Relaxed crystal structures

YMgFe2 (P63/mmc), relaxed in r2SCAN:
{"group": "P6_3/mmc", "cell": {"a": 4.755, "c": 7.886}, "sites": [["Y", "2c", "1/3", "2/3", 0.25], ["Mg", "2a", 0, 0, 0], ["Fe", "4f", "1/3", "2/3", 0.6015]]}

YMgFe2 (P4/nmm), relaxed in r2SCAN:
{"group": "P4/nmm", "origin": 1, "cell": {"a": 3.825, "c": 10.704}, "sites": [["Fe", "2a", 0, 0, 0], ["Fe", "2c", 0, 0.5, 0.1409], ["Y", "2c", 0, 0.5, 0.7695], ["Mg", "2c", 0, 0.5, 0.4232]]}

YMgFe2 (P4/nmm), relaxed in r2SCAN:
{"group": "P4/nmm", "origin": 1, "cell": {"a": 3.906, "c": 63.03}, "sites": [["Fe", "2c", 0, 0.5, 0], ["Fe", "4f", 0, 0, 0.0239], ["Fe", "2c", 0, 0.5, 0.048], ["Fe", "2c", 0, 0.5, 0.9521], ["Fe", "4f", 0, 0, 0.0718], ["Fe", "2c", 0, 0.5, 0.096], ["Fe", "2c", 0, 0.5, 0.9045], ["Fe", "4f", 0, 0, 0.1204], ["Fe", "2c", 0, 0.5, 0.1431], ["Y", "2c", 0, 0.5, 0.8408], ["Y", "2c", 0, 0.5, 0.7783], ["Y", "2c", 0, 0.5, 0.7199], ["Y", "2c", 0, 0.5, 0.6609], ["Y", "2c", 0, 0.5, 0.6018], ["Y", "2c", 0, 0.5, 0.544], ["Mg", "2c", 0, 0.5, 0.191], ["Mg", "2c", 0, 0.5, 0.2507], ["Mg", "2c", 0, 0.5, 0.3097], ["Mg", "2c", 0, 0.5, 0.3687], ["Mg", "2c", 0, 0.5, 0.4272], ["Mg", "2c", 0, 0.5, 0.4874]]}

YMgFe2 (Pmma), relaxed in r2SCAN:
{"group": "Pmma", "cell": {"a": 5.129, "b": 4.008, "c": 7.431}, "sites": [["Fe", "2a", 0, 0, 0], ["Fe", "2f", 0.25, 0.5, 0.0814], ["Y", "2f", 0.25, 0.5, 0.7107], ["Mg", "2e", 0.25, 0, 0.343]]}

YMgFe2 (Pmma), relaxed in r2SCAN:
{"group": "Pmma", "cell": {"a": 5.418, "b": 4.042, "c": 36.923}, "sites": [["Fe", "2a", 0, 0, 0], ["Fe", "2f", 0.25, 0.5, -0.0001], ["Fe", "4j", 0.006, 0.5, 0.056], ["Fe", "2e", 0.25, 0, 0.0571], ["Fe", "2e", 0.25, 0, 0.9439], ["Fe", "4i", -0.0053, 0, 0.1137], ["Fe", "2f", 0.25, 0.5, 0.1175], ["Fe", "2f", 0.25, 0.5, 0.8924], ["Y", "2f", 0.25, 0.5, 0.8223], ["Y", "2f", 0.25, 0.5, 0.2511], ["Y", "2f", 0.25, 0.5, 0.6783], ["Y", "2f", 0.25, 0.5, 0.3932], ["Y", "2f", 0.25, 0.5, 0.5356], ["Mg", "2e", 0.25, 0, 0.1788], ["Mg", "2e", 0.25, 0, 0.7499], ["Mg", "2e", 0.25, 0, 0.322], ["Mg", "2e", 0.25, 0, 0.6069], ["Mg", "2e", 0.25, 0, 0.4644]]}

YMgFe2 (R3m), relaxed in r2SCAN:
{"group": "R3m", "cell": {"a": 5.139, "c": 20.243}, "sites": [["Fe", "9b", 0.496, 0.504, 0], ["Fe", "3a", 0, 0, 0.7599], ["Y", "3a", 0, 0, 0.0701], ["Y", "3a", 0, 0, 0.9085], ["Mg", "3a", 0, 0, 0.2163], ["Mg", "3a", 0, 0, 0.4712]]}

YMgFe2 (P4mm), relaxed in r2SCAN:
{"group": "P4mm", "cell": {"a": 3.797, "c": 16.901}, "sites": [["Fe", "2c", 0.5, 0, 0], ["Fe", "1a", 0, 0, 0.1002], ["Fe", "1b", 0.5, 0.5, 0.0927], ["Fe", "2c", 0.5, 0, 0.192], ["Y", "1a", 0, 0, 0.3284], ["Mg", "1b", 0.5, 0.5, 0.4502], ["Y", "1a", 0, 0, 0.5585], ["Mg", "1b", 0.5, 0.5, 0.6712], ["Y", "1a", 0, 0, 0.7838], ["Mg", "1b", 0.5, 0.5, 0.8847]]}
